Relaxed structures: I4/mcm CuAl2(110) on Fm-3m YN(100)

3 cells of CuAl2(110) on 5 of YN(100), with [1-11] along [001]; the film is strained by +0.7% and −2.6% in the plane and +0.8% along its normal. The learned potential PET-MAD placed the film on the substrate, for up to three pairs of terminations. DFT then relaxed up to 6 Å on each side of the interface, with the rest of the substrate held and the rest of the film rigid, and the same atoms of each slab alone.

The interface (36 Al, 18 Cu, 50 N and 50 Y atoms), relaxed in r2SCAN+rVV10:
154
Lattice="3.4554 3.4554 0 -10.3662 6.9108 0 0 0 50.4" pbc="T T F"
Y -1.728 1.726 7.602
N -3.46 3.452 7.639
N -0.005 3.452 7.639
N 3.451 3.452 7.639
Y -5.183 5.181 7.602
Y -1.728 5.181 7.602
N -6.915 6.907 7.639
N -3.46 6.908 7.639
Y -8.639 8.636 7.602
Y -5.183 8.636 7.602
N -1.733 1.727 9.966
N 1.723 1.727 9.966
Y -3.452 3.456 9.984
Y 0.003 3.456 9.984
N -5.188 5.182 9.966
N -1.733 5.182 9.966
Y -10.363 6.911 9.984
Y -6.907 6.911 9.984
Y -3.452 6.911 9.984
N -5.188 8.638 9.966
N 0 0 12.437
Y -1.728 1.728 12.437
Y 1.728 1.728 12.437
N -3.455 3.455 12.437
N 0 3.455 12.437
Y -5.183 5.183 12.437
Y -1.728 5.183 12.437
N -6.911 6.911 12.437
N -3.455 6.911 12.437
Y -5.183 8.639 12.437
Y 0 0 14.88
N -1.728 1.728 14.88
N 1.728 1.728 14.88
Y -3.455 3.455 14.88
Y 0 3.455 14.88
N -5.183 5.183 14.88
N -1.728 5.183 14.88
Y -6.911 6.911 14.88
Y -3.455 6.911 14.88
N -5.183 8.639 14.88
N 0 0 17.323
Y -1.728 1.728 17.323
Y 1.728 1.728 17.323
N -3.455 3.455 17.323
N 0 3.455 17.323
Y -5.183 5.183 17.323
Y -1.728 5.183 17.323
N -6.911 6.911 17.323
N -3.455 6.911 17.323
Y -5.183 8.639 17.323
Y 0 0 19.767
N -1.728 1.728 19.767
N 1.728 1.728 19.767
Y -3.455 3.455 19.767
Y 0 3.455 19.767
N -5.183 5.183 19.767
N -1.728 5.183 19.767
Y -6.911 6.911 19.767
Y -3.455 6.911 19.767
N -5.183 8.639 19.767
N 0 0 22.21
Y -1.728 1.728 22.21
Y 1.728 1.728 22.21
N -3.455 3.455 22.21
N 0 3.455 22.21
Y -5.183 5.183 22.21
Y -1.728 5.183 22.21
N -6.911 6.911 22.21
N -3.455 6.911 22.21
Y -5.183 8.639 22.21
Y 0 0 24.653
N -1.728 1.728 24.653
N 1.728 1.728 24.653
Y -3.455 3.455 24.653
Y 0 3.455 24.653
N -5.183 5.183 24.653
N -1.728 5.183 24.653
Y -6.911 6.911 24.653
Y -3.455 6.911 24.653
N -5.183 8.639 24.653
Y 1.698 1.706 27.034
Y -5.167 8.625 27.037
Y -1.748 1.736 27.072
N 3.438 3.45 27.06
Y -5.144 5.191 27.086
Y -1.711 5.202 27.103
N -6.896 6.898 27.087
N -3.42 6.918 27.137
N -3.424 3.472 27.187
N -0.021 3.458 27.162
Y -6.988 10.285 29.324
N 1.677 1.687 29.409
Y -6.898 6.904 29.42
N -5.206 8.635 29.435
Y -0.025 3.43 29.53
Y -3.418 7.009 29.492
N -1.745 1.65 29.6
Y -3.383 3.473 29.564
N -5.091 5.225 29.567
N -1.627 5.269 29.667
Al -8.874 8.293 31.284
Al -5.345 8.874 31.343
Al -4.855 5.336 31.515
Al -1.546 1.375 31.558
Al -1.887 5.5 31.59
Al -6.905 6.952 32.425
Cu 0.24 2.919 32.63
Al -3.467 7.588 32.819
Al -2.253 3.392 33.087
Al -7.795 9.382 33.451
Cu -4.614 3.854 33.69
Cu -0.415 5.018 33.688
Cu -9.514 7.626 33.883
Cu -5.492 8.622 33.907
Cu -5.136 6.16 33.968
Al -1.489 1.296 34.666
Al -2.782 5.593 34.67
Al -7.332 6.87 34.921
Al -3.468 2.953 35.913
Al 1.192 1.935 36.043
Al -0.852 3.79 35.955
Al -6.552 9.624 36.03
Al -5.475 4.858 36.05
Al -4.602 7.566 36.053
Al -1.568 1.08 37.4
Al -2.72 5.687 37.4
Al -7.327 6.839 37.4
Cu 0.159 2.809 38.178
Cu -4.449 3.96 38.178
Cu -0.417 5.112 38.197
Cu -5.025 6.264 38.197
Cu -9.632 7.416 38.197
Cu -5.601 8.568 38.178
Al -2.143 3.385 38.957
Al -6.75 4.537 38.957
Al -7.902 9.144 38.957
Al -0.273 1.483 40.292
Al 0.59 4.127 40.294
Al -4.017 5.279 40.294
Al -1.425 6.09 40.292
Al -8.624 6.431 40.294
Al -6.032 7.242 40.292
Al -2.142 3.381 41.674
Al -6.75 4.532 41.674
Al -7.901 9.139 41.674
Cu 0.161 2.805 42.433
Cu -4.446 3.957 42.433
Cu -0.415 5.108 42.384
Cu -5.022 6.26 42.384
Cu -9.629 7.411 42.384
Cu -5.598 8.564 42.433
Al -1.565 1.079 42.876
Al -2.717 5.686 42.876
Al -7.324 6.838 42.876

The strained slab of I4/mcm CuAl2(110) alone (36 Al and 18 Cu atoms), relaxed in r2SCAN+rVV10:
54
Lattice="3.4554 3.4554 0 -10.3662 6.9108 0 0 0 25.6" pbc="T T F"
Al -0.211 1.466 7.262
Al 0.636 4.141 7.262
Al -3.971 5.293 7.262
Al -1.363 6.073 7.262
Al -8.578 6.445 7.262
Al -5.97 7.225 7.262
Al -2.091 3.38 8.465
Al -6.698 4.532 8.465
Al -7.85 9.139 8.465
Cu 0.213 2.804 9.433
Cu -4.395 3.955 9.433
Cu -0.363 5.107 9.413
Cu -4.97 6.259 9.413
Cu -9.577 7.411 9.413
Cu -5.546 8.562 9.433
Al -1.515 1.076 10.113
Al -2.667 5.683 10.113
Al -7.274 6.835 10.113
Al 1.243 1.839 11.531
Al -3.364 2.991 11.531
Al -0.815 3.768 11.532
Al -5.422 4.92 11.532
Al -4.516 7.598 11.531
Al -6.574 9.527 11.532
Al -1.512 1.075 12.855
Al -2.664 5.682 12.855
Al -7.271 6.834 12.855
Cu 0.214 2.803 13.633
Cu -4.393 3.955 13.633
Cu -5.545 8.562 13.633
Cu -0.362 5.107 13.652
Cu -4.969 6.259 13.652
Cu -9.576 7.411 13.652
Al -2.087 3.38 14.412
Al -6.695 4.532 14.412
Al -7.846 9.139 14.412
Al -0.217 1.478 15.747
Al 0.646 4.122 15.748
Al -3.961 5.274 15.748
Al -1.369 6.085 15.747
Al -8.568 6.425 15.748
Al -5.976 7.237 15.747
Al -2.087 3.375 17.129
Al -6.694 4.527 17.129
Al -7.846 9.134 17.129
Cu -0.359 5.103 17.839
Cu -4.966 6.254 17.839
Cu -9.573 7.406 17.839
Cu 0.217 2.8 17.887
Cu -4.39 3.952 17.887
Cu -5.542 8.559 17.887
Al -1.51 1.073 18.331
Al -2.661 5.681 18.331
Al -7.269 6.832 18.331

The interface (36 Al, 18 Cu, 50 N and 50 Y atoms), relaxed in r2SCAN+rVV10:
154
Lattice="3.4554 3.4554 0 -10.3662 6.9108 0 0 0 50.4" pbc="T T F"
Y -1.728 1.726 7.456
N -3.46 3.452 7.493
N -0.005 3.452 7.493
N 3.451 3.452 7.493
Y -5.183 5.181 7.456
Y -1.728 5.181 7.456
N -6.915 6.907 7.493
N -3.46 6.908 7.493
Y -8.639 8.636 7.456
Y -5.183 8.636 7.456
N -1.733 1.727 9.82
N 1.723 1.727 9.82
Y -3.452 3.456 9.838
Y 0.003 3.456 9.838
N -5.188 5.182 9.82
N -1.733 5.182 9.82
Y -10.363 6.911 9.838
Y -6.907 6.911 9.838
Y -3.452 6.911 9.838
N -5.188 8.638 9.82
N 0 0 12.29
Y -1.728 1.728 12.29
Y 1.728 1.728 12.29
N -3.455 3.455 12.29
N 0 3.455 12.29
Y -5.183 5.183 12.29
Y -1.728 5.183 12.29
N -6.911 6.911 12.29
N -3.455 6.911 12.29
Y -5.183 8.639 12.29
Y 0 0 14.734
N -1.728 1.728 14.734
N 1.728 1.728 14.734
Y -3.455 3.455 14.734
Y 0 3.455 14.734
N -5.183 5.183 14.734
N -1.728 5.183 14.734
Y -6.911 6.911 14.734
Y -3.455 6.911 14.734
N -5.183 8.639 14.734
N 0 0 17.177
Y -1.728 1.728 17.177
Y 1.728 1.728 17.177
N -3.455 3.455 17.177
N 0 3.455 17.177
Y -5.183 5.183 17.177
Y -1.728 5.183 17.177
N -6.911 6.911 17.177
N -3.455 6.911 17.177
Y -5.183 8.639 17.177
Y 0 0 19.62
N -1.728 1.728 19.62
N 1.728 1.728 19.62
Y -3.455 3.455 19.62
Y 0 3.455 19.62
N -5.183 5.183 19.62
N -1.728 5.183 19.62
Y -6.911 6.911 19.62
Y -3.455 6.911 19.62
N -5.183 8.639 19.62
N 0 0 22.064
Y -1.728 1.728 22.064
Y 1.728 1.728 22.064
N -3.455 3.455 22.064
N 0 3.455 22.064
Y -5.183 5.183 22.064
Y -1.728 5.183 22.064
N -6.911 6.911 22.064
N -3.455 6.911 22.064
Y -5.183 8.639 22.064
Y 0 0 24.507
N -1.728 1.728 24.507
N 1.728 1.728 24.507
Y -3.455 3.455 24.507
Y 0 3.455 24.507
N -5.183 5.183 24.507
N -1.728 5.183 24.507
Y -6.911 6.911 24.507
Y -3.455 6.911 24.507
N -5.183 8.639 24.507
Y -1.728 1.728 26.898
Y 1.726 1.727 26.925
N -3.451 3.461 26.941
N 0 3.456 26.918
N 3.451 3.451 26.94
Y -1.726 5.184 26.925
Y -5.183 5.189 27
N -6.891 6.881 27.035
N -3.475 6.942 27.034
Y -5.183 8.633 27
N 1.697 1.729 29.185
N -1.699 5.183 29.185
Y -0.087 0.081 29.333
N -1.728 1.728 29.284
Y -3.369 3.376 29.333
Y 0 3.456 29.317
N -5.085 5.129 29.515
Y -3.349 6.831 29.464
Y -7.018 6.991 29.464
N -5.283 8.694 29.515
Al -4.825 4.899 31.428
Al -5.543 8.926 31.428
Cu -1.729 1.729 31.456
Cu 2.33 2.807 32.226
Cu -2.333 4.108 32.226
Al -0.002 3.457 32.271
Cu -2.92 6.389 32.371
Cu -7.449 7.437 32.37
Cu -6.912 5.186 32.538
Al 0.553 0.961 32.849
Al -0.555 5.954 32.85
Al -5.184 6.913 33.202
Al -1.375 3.056 34.444
Al 1.374 3.868 34.441
Al -3.304 5.029 34.447
Al -7.066 8.8 34.447
Al -5.867 4.222 34.524
Al -7.958 6.152 34.523
Al 0.553 1.119 35.688
Al -0.557 5.802 35.688
Al -5.186 6.916 35.88
Cu -1.73 1.733 36.582
Cu 2.273 2.87 36.555
Cu -2.278 4.051 36.556
Cu -6.913 5.189 36.605
Cu -2.858 6.341 36.624
Cu -7.514 7.491 36.623
Al -0.003 3.46 37.382
Al -4.61 4.612 37.382
Al -5.762 9.219 37.382
Al -0.703 0.761 38.706
Al -2.756 2.707 38.704
Al -1.854 5.368 38.706
Al -6.462 6.52 38.706
Al -3.908 7.314 38.704
Al -8.515 8.466 38.704
Al -0.007 3.459 40.099
Al -4.614 4.611 40.099
Al -5.766 9.218 40.099
Cu -1.736 1.732 40.804
Cu 2.297 2.886 40.823
Cu -2.31 4.037 40.823
Cu -6.917 5.189 40.823
Cu -2.888 6.34 40.804
Cu -7.495 7.491 40.804
Al 0.568 1.159 41.745
Al -0.583 5.766 41.745
Al -5.191 6.918 41.745
Al -1.321 3.062 42.968
Al 1.3 3.856 42.969
Al -5.929 4.214 42.968
Al -3.307 5.008 42.969
Al -7.915 6.16 42.969
Al -7.08 8.821 42.968

The strained slab of I4/mcm CuAl2(110) alone (36 Al and 18 Cu atoms), relaxed in r2SCAN+rVV10:
54
Lattice="3.4554 3.4554 0 -10.3662 6.9108 0 0 0 25.6" pbc="T T F"
Al -0.003 3.464 7.163
Al -4.61 4.616 7.163
Al -5.762 9.223 7.163
Cu -1.73 1.736 7.679
Cu 2.301 2.888 7.717
Cu -2.306 4.04 7.716
Cu -6.914 5.192 7.717
Cu -2.882 6.343 7.68
Cu -7.489 7.495 7.68
Al 0.573 1.16 8.432
Al -0.579 5.767 8.431
Al -5.186 6.919 8.432
Al -1.297 3.061 9.814
Al 1.292 3.868 9.814
Al -5.904 4.213 9.814
Al -3.315 5.019 9.814
Al -7.923 6.171 9.814
Al -7.056 8.82 9.814
Al 0.573 1.161 11.157
Al -0.579 5.768 11.157
Al -5.186 6.92 11.157
Cu 2.3 2.889 11.928
Cu -2.307 4.041 11.928
Cu -6.914 5.193 11.928
Cu -1.731 1.737 11.962
Cu -2.883 6.344 11.962
Cu -7.49 7.496 11.962
Al -0.003 3.465 12.743
Al -4.611 4.616 12.743
Al -5.762 9.223 12.743
Al -0.703 0.765 14.067
Al -2.757 2.711 14.065
Al -1.855 5.372 14.067
Al -6.462 6.524 14.067
Al -3.909 7.319 14.065
Al -8.516 8.47 14.065
Al -0.008 3.463 15.46
Al -4.615 4.615 15.46
Al -5.767 9.222 15.46
Cu -1.737 1.736 16.165
Cu 2.297 2.89 16.184
Cu -2.31 4.042 16.184
Cu -6.918 5.193 16.184
Cu -2.888 6.344 16.165
Cu -7.496 7.495 16.165
Al 0.568 1.163 17.105
Al -0.584 5.771 17.105
Al -5.191 6.922 17.105
Al -1.322 3.066 18.328
Al 1.299 3.86 18.329
Al -5.929 4.218 18.328
Al -3.308 5.012 18.329
Al -7.915 6.164 18.329
Al -7.081 8.825 18.328
